Relaxed crystal structures

AgGaGe2P4 (I-4), relaxed in r2SCAN:
{"group": "I-4", "cell": {"a": 5.52, "c": 10.84}, "sites": [["Ag", "2a", 0, 0, 0], ["Ge", "2b", 0, 0, 0.5], ["Ga", "2c", 0, 0.5, 0.25], ["Ge", "2d", 0, 0.5, 0.75], ["P", "8g", 0.2603, 0.2551, 0.1257]]}

AgGaSn2P4 (I-4), relaxed in r2SCAN:
{"group": "I-4", "cell": {"a": 5.719, "c": 11.461}, "sites": [["Ag", "2a", 0, 0, 0], ["Sn", "2b", 0, 0, 0.5], ["Ga", "2c", 0, 0.5, 0.25], ["Sn", "2d", 0, 0.5, 0.75], ["P", "8g", 0.2344, 0.2574, 0.1268]]}

AgGaSi2P4 (I-4), relaxed in r2SCAN:
{"group": "I-4", "cell": {"a": 5.431, "c": 10.582}, "sites": [["Ag", "2a", 0, 0, 0], ["Si", "2b", 0, 0, 0.5], ["Ga", "2c", 0, 0.5, 0.25], ["Si", "2d", 0, 0.5, 0.75], ["P", "8g", 0.2741, 0.2549, 0.1261]]}

AgGaSnSiP4 (I-4), relaxed in r2SCAN:
{"group": "I-4", "cell": {"a": 5.623, "c": 10.807}, "sites": [["Ag", "2a", 0, 0, 0], ["Si", "2b", 0, 0, 0.5], ["Ga", "2c", 0, 0.5, 0.25], ["Sn", "2d", 0, 0.5, 0.75], ["P", "8g", 0.2543, 0.2779, 0.1176]]}

AgGaSnSiP4 (I-4), relaxed in r2SCAN:
{"group": "I-4", "cell": {"a": 5.516, "c": 11.269}, "sites": [["Ag", "2a", 0, 0, 0], ["Sn", "2b", 0, 0, 0.5], ["Ga", "2c", 0, 0.5, 0.25], ["Si", "2d", 0, 0.5, 0.75], ["P", "8g", 0.2551, 0.2344, 0.1353]]}

AgGaGeSiP4 (I-4), relaxed in r2SCAN:
{"group": "I-4", "cell": {"a": 5.492, "c": 10.65}, "sites": [["Ag", "2a", 0, 0, 0], ["Si", "2b", 0, 0, 0.5], ["Ga", "2c", 0, 0.5, 0.25], ["Ge", "2d", 0, 0.5, 0.75], ["P", "8g", 0.2667, 0.2617, 0.1229]]}

AgGaSnSiP4 (I-4), relaxed in r2SCAN:
{"group": "I-4", "cell": {"a": 5.544, "c": 11.102}, "sites": [["Ag", "2a", 0, 0, 0], ["Ga", "2b", 0, 0, 0.5], ["Si", "2c", 0, 0.5, 0.25], ["Sn", "2d", 0, 0.5, 0.75], ["P", "8g", 0.2351, 0.2791, 0.1242]]}

AgGaSnSiP4 (Pc), relaxed in r2SCAN:
{"group": "Pn", "cell": {"a": 7.89, "b": 6.703, "c": 6.47, "beta": 90.04}, "sites": [["Ag", "2a", 0.625, 0.8415, 0], ["Si", "2a", 0.1236, 0.8189, -0.0064], ["Ga", "2a", 0.8762, 0.3281, -0.0031], ["Sn", "2a", 0.3715, 0.332, -0.0032], ["P", "2a", 0.6124, 0.8626, 0.3801], ["P", "2a", 0.1348, 0.8185, 0.3434], ["P", "2a", 0.8614, 0.3149, 0.3647], ["P", "2a", 0.3863, 0.3349, 0.389]]}

AgGaSnSiP4 (Pc), relaxed in r2SCAN:
{"group": "Pc", "cell": {"a": 7.926, "b": 6.7, "c": 12.873, "beta": 90}, "sites": [["Ag", "2a", 0.625, 0.656, 0], ["Si", "2a", 0.1248, 0.6451, 0.9989], ["Ga", "2a", 0.876, 0.1502, 1.0001], ["Sn", "2a", 0.3758, 0.1536, 1], ["P", "2a", 0.6121, 0.6787, 0.1908], ["P", "2a", 0.1354, 0.6454, 0.175], ["P", "2a", 0.8596, 0.1373, 0.1861], ["P", "2a", 0.3899, 0.155, 0.1974], ["Ag", "2a", 0.1253, -0.0129, 0.2518], ["Si", "2a", 0.6243, -0.0061, 0.2497], ["Ga", "2a", 0.3757, 0.4932, 0.2504], ["Sn", "2a", 0.8719, 0.4928, 0.2508], ["P", "2a", 0.1145, 0.0348, 0.442], ["P", "2a", 0.637, 1.006, 0.4245], ["P", "2a", 0.3606, 0.4924, 0.4339], ["P", "2a", 0.8888, 0.5108, 0.4465]]}

AgGaSnSiP4 (P-42c), relaxed in r2SCAN:
{"group": "P-42c", "cell": {"a": 5.626, "c": 10.807}, "sites": [["Ag", "2b", 0.5, 0, 0.25], ["Si", "2d", 0, 0.5, 0.25], ["Ga", "2e", 0, 0, 0], ["Sn", "2f", 0.5, 0.5, 0], ["P", "8n", 0.2234, 0.2556, 0.1324]]}
